Relaxed point defects in AlBO3 (R-3c)

Each is one defect in a periodic cell, named by the atoms that it adds and removes. Nearby atoms may have rearranged, and its site needn't be the most stable one. Unless it was free, the lattice is the bulk crystal's, which may come from another functional.

One O vacancy (Al24B24O71), relaxed in r2SCAN:
119
Lattice="8.9296 -2.5778 4.5845 8.9296 2.5778 -4.5845 11.162 3.8666 13.7534" pbc="T T T"
Al 6.729 1.31 -2.28
Al 11.121 1.3 -2.303
O 8.308 1.417 -1.137
O 12.664 1.398 -1.144
B 9.095 2.584 -1.146
Al 4.467 0.007 0
Al 8.928 0.02 -0.007
Al 13.389 0.004 0.004
O 7.382 0.104 1.148
O 11.848 0.103 1.148
O 16.314 0.104 1.14
O 5.315 1.295 1.148
B 6.694 1.296 1.149
O 9.785 1.303 1.143
B 11.16 1.296 1.143
O 14.245 1.296 1.144
B 15.623 1.295 1.143
O 11.842 2.491 1.137
O 2.912 0.1 1.155
Al 6.687 -1.28 2.291
Al 11.161 -1.282 2.292
Al 8.923 2.584 2.297
Al 13.396 2.585 2.291
O 8.233 -1.185 3.438
O 12.709 -1.185 3.442
B 4.434 0.007 3.438
O 5.814 0.007 3.438
B 8.924 0.007 3.438
O 10.302 0.007 3.438
B 13.402 0.007 3.438
O 14.782 0.006 3.438
O 3.735 1.194 3.435
O 8.233 1.198 3.439
O 12.709 1.198 3.434
O 17.238 1.174 3.429
O 10.472 2.679 3.44
O 14.95 2.672 3.433
O 12.538 3.871 3.436
B 15.63 3.87 3.438
Al 8.923 -2.571 4.58
Al 6.687 1.293 4.586
Al 11.161 1.295 4.584
Al 15.659 1.28 4.571
Al 20.051 1.291 4.594
O 9.785 -1.29 5.734
B 11.16 -1.282 5.733
O 7.382 -0.091 5.729
O 11.848 -0.09 5.728
O 16.314 -0.091 5.737
O 5.144 1.391 5.727
O 9.616 1.386 5.732
O 14.088 1.387 5.725
B 8.927 2.579 5.732
O 12.019 2.58 5.729
B 13.399 2.578 5.725
O 16.48 2.584 5.726
B 17.855 2.59 5.739
O 20.937 2.586 5.73
O 14.083 3.775 5.727
O 18.545 3.781 5.731
O 18.544 1.398 5.76
Al 8.929 -0.007 6.883
Al 13.389 0.01 6.873
Al 15.621 3.872 6.874
Al 20.089 3.876 6.876
O 10.472 0.096 8.024
O 14.929 0.1 8.024
O 8.077 1.295 8.024
B 11.162 1.291 8.024
O 12.538 1.295 8.022
B 15.619 1.293 8.024
O 16.996 1.294 8.027
B 20.089 1.295 8.025
O 10.472 2.483 8.023
O 14.933 2.488 8.022
O 19.402 2.49 8.03
O 23.867 2.484 8.021
O 12.705 3.975 8.022
O 17.165 3.969 8.022
O 21.635 3.969 8.017
B 17.851 5.164 8.021
O 19.229 5.164 8.019
Al 8.927 2.587 9.168
Al 13.393 2.588 9.171
Al 17.854 2.583 9.173
Al 22.324 2.582 9.166
B 13.384 0.007 10.312
O 16.478 0.004 10.316
O 14.077 1.199 10.314
O 18.545 1.195 10.316
O 11.848 2.686 10.314
O 16.314 2.681 10.319
O 20.779 2.676 10.314
O 25.239 2.682 10.315
O 14.251 3.877 10.317
B 15.631 3.878 10.32
O 18.713 3.873 10.32
B 20.088 3.866 10.306
O 23.17 3.873 10.314
B 24.546 3.874 10.317
O 16.32 5.069 10.32
O 20.776 5.059 10.286
Al 15.625 1.294 11.46
Al 20.091 1.292 11.461
O 17.169 1.396 12.608
B 13.393 2.585 12.605
O 14.771 2.585 12.609
B 17.863 2.587 12.607
O 19.239 2.584 12.606
B 22.323 2.59 12.605
O 23.699 2.586 12.607
O 12.705 3.779 12.605
O 17.182 3.786 12.612
O 21.633 3.785 12.606
O 26.091 3.78 12.606
O 18.71 1.3 14.898
B 20.088 1.302 14.897
O 16.306 2.49 14.902
O 20.778 2.494 14.898
